Relaxed structures: Pm-3m MgAu(100) on P-1 HfZrO4(001) [baddeleyite (001)]

5 cells of MgAu(100) on 2 of HfZrO4(001), with [02-1] along [1-10]; the film is strained by +1.0% and −0.5% in the plane and −0.2% along its normal. The learned potential PET-MAD placed the film on the substrate, for up to three pairs of terminations. DFT then relaxed up to 6 Å on each side of the interface, with the rest of the substrate held and the rest of the film rigid, and the same atoms of each slab alone.

The interface (20 Au, 16 Hf, 20 Mg, 64 O and 16 Zr atoms), relaxed in r2SCAN+rVV10:
136
Lattice="-5.1058 5.1936 0 -5.1307 -5.1936 0 0 0 48" pbc="T T F"
O -7.01 -1.061 7.32
O -1.892 -1.061 7.32
O -4.662 -3.581 7.64
O -4.649 1.612 7.64
Hf -3.125 -2.327 8.244
Hf -3.113 2.866 8.244
Zr -5.858 0.219 8.448
Zr -0.74 0.219 8.448
O -4.362 -1.016 8.984
O -4.349 4.178 8.984
O -7.433 1.336 9.38
O -2.315 1.336 9.38
O -7.093 -1.351 9.902
O -1.974 -1.351 9.902
O -5.138 -4.221 10.419
O -5.126 0.973 10.419
Zr -8.574 -0.189 10.813
Zr -3.456 -0.189 10.813
Hf -6.318 -2.779 11.196
Hf -6.305 2.415 11.196
O -4.654 -1.647 11.56
O -4.642 3.546 11.56
O -7.881 1.329 12.146
O -2.763 1.329 12.146
O -7.433 -1.22 12.463
O -2.314 -1.22 12.463
O -5.581 -3.424 13.134
O -5.569 1.769 13.134
Hf -3.854 -2.354 13.411
Hf -3.841 2.839 13.411
Zr -6.75 0.25 13.839
Zr -1.632 0.25 13.839
O -5.022 -0.838 14.114
O -5.01 4.355 14.114
O -8.329 1.379 14.827
O -3.211 1.379 14.827
O -7.831 -1.323 15.043
O -2.713 -1.323 15.043
O -6.02 0.894 15.755
O -0.902 0.894 15.755
Zr -9.411 -0.194 16.03
Zr -4.292 -0.194 16.03
Hf -7.201 -2.783 16.458
Hf -7.189 2.41 16.458
O -5.474 -1.713 16.735
O -5.461 3.48 16.735
O -8.753 1.296 17.439
O -3.635 1.296 17.439
O -8.27 -1.251 17.655
O -3.152 -1.251 17.655
O -6.444 -3.435 18.358
O -6.431 1.758 18.358
Hf -4.716 -2.366 18.635
Hf -4.704 2.828 18.635
Zr -7.612 0.239 19.063
Zr -2.494 0.239 19.063
O -5.885 -0.85 19.338
O -5.872 4.344 19.338
O -4.086 -3.826 20.051
O -4.074 1.368 20.051
O -8.694 -1.334 20.267
O -3.575 -1.334 20.267
O -6.883 0.883 20.979
O -1.764 0.883 20.979
Zr -5.155 -0.206 21.254
Zr -5.142 4.988 21.254
Hf -2.945 -2.794 21.682
Hf -2.933 2.399 21.682
O -6.336 -1.725 21.959
O -6.324 3.469 21.959
O -4.486 -3.913 22.647
O -4.491 1.281 22.644
O -4.032 -1.265 22.922
O -3.988 3.936 22.918
O -7.243 1.712 23.551
O -2.164 1.73 23.561
Hf -5.6 -2.369 23.893
Hf -5.572 2.843 23.861
Zr -3.381 0.244 24.273
Zr -8.417 0.264 24.329
O -1.672 -0.876 24.562
O -6.766 -0.946 24.748
O -4.855 -3.774 25.218
O -4.882 1.4 25.231
O -4.455 3.939 25.548
O -4.393 -1.262 25.665
O -2.509 1.041 26.139
O -7.601 1.015 26.215
Zr -0.971 -0.205 26.486
Zr -5.901 -0.084 26.66
Hf -3.598 2.555 26.756
Hf -3.766 -2.804 26.934
O -1.981 -1.71 27.346
O -7.355 -1.379 27.483
O -5.123 -4.174 27.728
O -4.875 1.511 27.887
Mg -6.315 2.677 29.036
Mg -7.711 -0.755 29.395
Mg -5.479 -4.471 29.642
Mg -4.684 -1.475 29.597
Mg -3.721 1.383 29.68
Au -8.29 1.703 30.491
Au -4.664 3.637 30.946
Au -2.413 -0.58 31.008
Au -5.766 0.485 31.106
Au -6.751 -2.609 31.161
Mg -4.571 -1.6 32.619
Mg -7.795 -0.483 32.631
Mg -5.597 -4.64 32.675
Mg -3.651 1.504 32.688
Mg -6.657 2.593 32.665
Au -6.69 -2.582 34.207
Au -2.557 -0.511 34.236
Au -5.696 0.476 34.23
Au -4.624 3.63 34.234
Au -3.582 -3.619 34.263
Mg -4.629 -1.559 35.837
Mg -7.697 -0.52 35.837
Mg -0.529 0.519 35.837
Mg -3.598 1.557 35.837
Mg -6.666 2.596 35.837
Au -3.61 -3.635 37.437
Au -6.678 -2.596 37.437
Au -2.579 -0.519 37.437
Au -5.647 0.52 37.437
Au -4.616 3.636 37.437
Mg -4.631 -1.561 39.142
Mg -7.699 -0.522 39.142
Mg -0.531 0.517 39.142
Mg -3.599 1.555 39.142
Mg -6.668 2.594 39.142
Au -3.612 -3.64 40.598
Au -6.68 -2.601 40.598
Au -2.581 -0.524 40.598
Au -5.649 0.515 40.598
Au -4.618 3.631 40.598

The strained slab of Pm-3m MgAu(100) alone (20 Au and 20 Mg atoms), relaxed in r2SCAN+rVV10:
40
Lattice="-5.1058 5.1936 0 -5.1307 -5.1936 0 0 0 25.6" pbc="T T F"
Mg -5.612 -4.572 7.227
Mg -4.58 -1.456 7.227
Mg -7.649 -0.417 7.227
Mg -3.549 1.66 7.227
Mg -6.618 2.699 7.227
Au -3.56 -3.534 8.694
Au -6.628 -2.495 8.694
Au -2.529 -0.418 8.694
Au -5.597 0.621 8.694
Au -4.566 3.737 8.694
Mg -5.61 -4.572 10.387
Mg -4.579 -1.456 10.387
Mg -7.647 -0.417 10.387
Mg -3.548 1.66 10.387
Mg -6.616 2.699 10.387
Au -3.56 -3.535 11.98
Au -6.629 -2.496 11.98
Au -2.529 -0.419 11.98
Au -5.598 0.62 11.98
Au -4.566 3.736 11.98
Mg -5.61 -4.574 13.612
Mg -4.579 -1.458 13.612
Mg -7.647 -0.419 13.612
Mg -3.547 1.658 13.612
Mg -6.616 2.697 13.612
Au -3.559 -3.534 15.212
Au -6.628 -2.495 15.212
Au -2.528 -0.418 15.212
Au -5.597 0.621 15.212
Au -4.566 3.737 15.212
Mg -5.611 -4.576 16.918
Mg -4.58 -1.46 16.918
Mg -7.649 -0.421 16.918
Mg -3.549 1.656 16.918
Mg -6.618 2.695 16.918
Au -3.561 -3.539 18.373
Au -6.63 -2.5 18.373
Au -2.53 -0.423 18.373
Au -5.599 0.616 18.373
Au -4.568 3.732 18.373

The interface (20 Au, 16 Hf, 20 Mg, 64 O and 16 Zr atoms), relaxed in r2SCAN+rVV10:
136
Lattice="-5.1058 5.1936 0 -5.1307 -5.1936 0 0 0 48" pbc="T T F"
O -7.438 -1.474 7.373
O -2.32 -1.474 7.373
O -5.143 -4.119 7.715
O -5.13 1.075 7.715
Zr -8.68 -0.184 8.269
Zr -3.561 -0.184 8.269
Hf -6.309 -2.714 8.55
Hf -6.297 2.479 8.55
O -4.774 -1.516 9.031
O -4.761 3.677 9.031
O -7.875 1.356 9.439
O -2.757 1.356 9.439
O -7.499 -1.195 9.943
O -2.381 -1.195 9.943
O -5.559 -3.468 10.479
O -5.547 1.725 10.479
Hf -3.865 -2.338 10.854
Hf -3.852 2.856 10.854
Zr -6.73 0.26 11.236
Zr -1.612 0.26 11.236
O -5.064 -0.885 11.599
O -5.051 4.308 11.599
O -8.319 1.36 12.195
O -3.2 1.36 12.195
O -7.856 -1.332 12.505
O -2.737 -1.332 12.505
O -6.02 0.894 13.191
O -0.902 0.894 13.191
Zr -9.411 -0.194 13.466
Zr -4.292 -0.194 13.466
Hf -7.201 -2.783 13.894
Hf -7.189 2.41 13.894
O -5.474 -1.713 14.171
O -5.461 3.48 14.171
O -8.753 1.296 14.875
O -3.635 1.296 14.875
O -8.27 -1.251 15.091
O -3.152 -1.251 15.091
O -6.444 -3.435 15.794
O -6.431 1.758 15.794
Hf -4.716 -2.366 16.071
Hf -4.704 2.828 16.071
Zr -7.612 0.239 16.499
Zr -2.494 0.239 16.499
O -5.885 -0.85 16.774
O -5.872 4.344 16.774
O -4.086 -3.826 17.487
O -4.074 1.368 17.487
O -8.694 -1.334 17.703
O -3.575 -1.334 17.703
O -6.883 0.883 18.415
O -1.764 0.883 18.415
Zr -5.155 -0.206 18.69
Zr -5.142 4.988 18.69
Hf -2.945 -2.794 19.118
Hf -2.933 2.399 19.118
O -6.336 -1.725 19.395
O -6.324 3.469 19.395
O -4.51 -3.909 20.099
O -4.497 1.284 20.099
O -4.014 -1.262 20.314
O -4.002 3.932 20.314
O -7.294 1.747 21.018
O -2.175 1.747 21.018
Hf -5.579 -2.377 21.295
Hf -5.566 2.817 21.295
Zr -8.475 0.228 21.723
Zr -3.357 0.228 21.723
O -6.747 -0.861 21.998
O -1.629 -0.861 21.998
O -4.937 -3.838 22.695
O -4.926 1.355 22.694
O -4.444 -1.342 22.968
O -4.431 3.854 22.96
O -7.732 0.882 23.628
O -2.61 0.886 23.622
Zr -6.022 -0.216 23.924
Zr -0.912 -0.234 23.943
Hf -3.815 -2.829 24.342
Hf -3.794 2.373 24.336
O -2.084 -1.749 24.631
O -7.218 -1.693 24.652
O -5.344 -3.949 25.276
O -5.321 1.239 25.271
O -4.869 -1.33 25.67
O -4.841 3.881 25.653
O -2.984 1.661 26.203
O -8.09 1.665 26.259
Hf -6.379 2.714 26.535
Hf -6.511 -2.379 26.554
Zr -4.048 0.131 26.911
Zr -9.303 0.243 26.952
O -2.209 -0.87 27.321
O -7.753 -1.058 27.457
O -5.616 -3.67 27.857
O -5.552 1.433 27.917
Mg -1.443 -0.044 29.086
Mg -5.032 -2.391 29.426
Mg -8.2 -1.439 29.395
Mg -7.104 1.579 29.52
Mg -4.392 0.837 29.732
Au -9.343 0.601 30.717
Au -5.335 3.114 30.87
Au -3.047 -1.327 31.03
Au -2.096 1.794 30.999
Au -6.277 -0.497 31.129
Mg -5.123 -2.498 32.613
Mg -8.37 -1.379 32.641
Mg -7.231 1.715 32.577
Mg -1.109 -0.221 32.669
Mg -4.204 0.739 32.68
Au -3.138 -1.398 34.22
Au -6.242 -0.369 34.21
Au -2.136 1.797 34.216
Au -5.265 2.808 34.232
Au -9.263 0.708 34.269
Mg -5.215 -2.405 35.828
Mg -8.284 -1.367 35.828
Mg -1.116 -0.328 35.828
Mg -4.184 0.711 35.828
Mg -7.253 1.75 35.828
Au -3.165 -1.365 37.428
Au -6.234 -0.326 37.428
Au -9.302 0.712 37.428
Au -2.134 1.751 37.428
Au -5.203 2.79 37.428
Mg -5.217 -2.407 39.133
Mg -8.286 -1.368 39.133
Mg -1.118 -0.33 39.133
Mg -4.186 0.709 39.133
Mg -7.255 1.748 39.133
Au -3.167 -1.37 40.589
Au -6.236 -0.331 40.589
Au -9.304 0.707 40.589
Au -2.136 1.746 40.589
Au -5.205 2.785 40.589

The interface (20 Au, 16 Hf, 20 Mg, 64 O and 16 Zr atoms), relaxed in r2SCAN+rVV10:
136
Lattice="-5.1058 5.1936 0 -5.1307 -5.1936 0 0 0 48" pbc="T T F"
O -7.438 -1.474 7.246
O -2.32 -1.474 7.246
O -5.143 -4.119 7.588
O -5.13 1.075 7.588
Zr -8.68 -0.184 8.142
Zr -3.561 -0.184 8.142
Hf -6.309 -2.714 8.423
Hf -6.297 2.479 8.423
O -4.774 -1.516 8.904
O -4.761 3.677 8.904
O -7.875 1.356 9.311
O -2.757 1.356 9.311
O -7.499 -1.195 9.816
O -2.381 -1.195 9.816
O -5.559 -3.468 10.352
O -5.547 1.725 10.352
Hf -3.865 -2.338 10.727
Hf -3.852 2.856 10.727
Zr -6.73 0.26 11.108
Zr -1.612 0.26 11.108
O -5.064 -0.885 11.472
O -5.051 4.308 11.472
O -8.319 1.36 12.068
O -3.2 1.36 12.068
O -7.856 -1.332 12.378
O -2.737 -1.332 12.378
O -6.02 0.894 13.064
O -0.902 0.894 13.064
Zr -9.411 -0.194 13.339
Zr -4.292 -0.194 13.339
Hf -7.201 -2.783 13.767
Hf -7.189 2.41 13.767
O -5.474 -1.713 14.044
O -5.461 3.48 14.044
O -8.753 1.296 14.748
O -3.635 1.296 14.748
O -8.27 -1.251 14.963
O -3.152 -1.251 14.963
O -6.444 -3.435 15.667
O -6.431 1.758 15.667
Hf -4.716 -2.366 15.944
Hf -4.704 2.828 15.944
Zr -7.612 0.239 16.372
Zr -2.494 0.239 16.372
O -5.885 -0.85 16.647
O -5.872 4.344 16.647
O -4.086 -3.826 17.36
O -4.074 1.368 17.36
O -8.694 -1.334 17.576
O -3.575 -1.334 17.576
O -6.883 0.883 18.288
O -1.764 0.883 18.288
Zr -5.155 -0.206 18.563
Zr -5.142 4.988 18.563
Hf -2.945 -2.794 18.991
Hf -2.933 2.399 18.991
O -6.336 -1.725 19.268
O -6.324 3.469 19.268
O -4.51 -3.909 19.971
O -4.497 1.284 19.971
O -4.014 -1.262 20.187
O -4.002 3.932 20.187
O -7.294 1.747 20.891
O -2.175 1.747 20.891
Hf -5.579 -2.377 21.168
Hf -5.566 2.817 21.168
Zr -8.475 0.228 21.596
Zr -3.357 0.228 21.596
O -6.747 -0.861 21.871
O -1.629 -0.861 21.871
O -4.937 -3.834 22.57
O -4.919 1.36 22.562
O -4.429 3.858 22.847
O -4.442 -1.335 22.851
O -7.733 0.875 23.494
O -2.608 0.88 23.496
Zr -6.023 -0.219 23.814
Zr -0.912 -0.232 23.813
Hf -3.807 -2.829 24.21
Hf -3.786 2.371 24.207
O -2.057 -1.769 24.477
O -7.177 -1.74 24.511
O -5.284 1.234 25.131
O -5.321 -3.965 25.154
O -4.854 -1.308 25.587
O -4.837 3.887 25.572
O -8.063 1.612 26.067
O -2.937 1.635 26.073
Hf -6.461 -2.419 26.439
Hf -6.449 2.758 26.423
Zr -9.252 0.224 26.825
Zr -4.081 0.221 26.839
O -2.368 -0.905 27.147
O -7.557 -0.925 27.201
O -5.358 -3.553 27.708
O -5.416 1.563 27.687
Au -4.639 -1.91 29.352
Au -0.533 -0.408 29.442
Au -7.008 1.84 29.506
Au -7.916 -1.255 29.552
Au -3.545 0.773 29.656
Mg -6.687 -3.248 30.961
Mg -5.795 -0.213 31.024
Mg -8.879 0.822 31.046
Mg -2.674 -1.301 31.113
Mg -4.715 2.87 31.063
Au -4.761 -2.296 32.692
Au -7.79 -1.248 32.692
Au -0.648 -0.184 32.672
Au -3.69 0.829 32.699
Au -6.735 1.816 32.685
Mg -6.799 -3.321 34.285
Mg -2.685 -1.264 34.279
Mg -5.75 -0.221 34.292
Mg -8.821 0.825 34.278
Mg -4.723 2.921 34.277
Au -4.74 -2.288 35.889
Au -7.809 -1.25 35.889
Au -0.641 -0.211 35.889
Au -3.709 0.828 35.889
Au -6.777 1.866 35.889
Mg -6.79 -3.326 37.486
Mg -2.691 -1.248 37.486
Mg -5.759 -0.21 37.486
Mg -8.828 0.829 37.486
Mg -4.728 2.906 37.486
Au -4.741 -2.288 39.176
Au -7.809 -1.249 39.176
Au -0.641 -0.211 39.176
Au -3.71 0.828 39.176
Au -6.778 1.867 39.176
Mg -6.792 -3.326 40.644
Mg -2.693 -1.249 40.644
Mg -5.761 -0.21 40.644
Mg -8.83 0.829 40.644
Mg -4.73 2.906 40.644

The strained slab of Pm-3m MgAu(100) alone (20 Au and 20 Mg atoms), relaxed in r2SCAN+rVV10:
40
Lattice="-5.1058 5.1936 0 -5.1307 -5.1936 0 0 0 25.6" pbc="T T F"
Au -4.719 -2.286 7.261
Au -7.769 -1.25 7.262
Au -0.578 -0.223 7.261
Au -3.655 0.815 7.258
Au -6.756 1.872 7.259
Mg -6.746 -3.336 8.725
Mg -2.65 -1.253 8.735
Mg -5.725 -0.206 8.73
Mg -8.791 0.83 8.727
Mg -4.681 2.893 8.732
Au -4.699 -2.285 10.432
Au -7.77 -1.252 10.431
Au -0.6 -0.22 10.43
Au -3.669 0.82 10.429
Au -6.736 1.864 10.43
Mg -6.75 -3.331 12.002
Mg -2.649 -1.254 12.007
Mg -5.719 -0.214 12.005
Mg -8.787 0.825 12.004
Mg -4.686 2.9 12.005
Au -4.699 -2.293 13.624
Au -7.767 -1.254 13.624
Au -0.599 -0.216 13.624
Au -3.668 0.823 13.624
Au -6.736 1.862 13.624
Mg -6.749 -3.33 15.22
Mg -2.65 -1.253 15.22
Mg -5.718 -0.214 15.22
Mg -8.787 0.824 15.22
Mg -4.687 2.902 15.22
Au -4.7 -2.293 16.91
Au -7.768 -1.254 16.91
Au -0.6 -0.215 16.91
Au -3.669 0.823 16.91
Au -6.737 1.862 16.91
Mg -6.751 -3.331 18.379
Mg -2.652 -1.253 18.379
Mg -5.72 -0.215 18.379
Mg -8.789 0.824 18.379
Mg -4.689 2.901 18.379
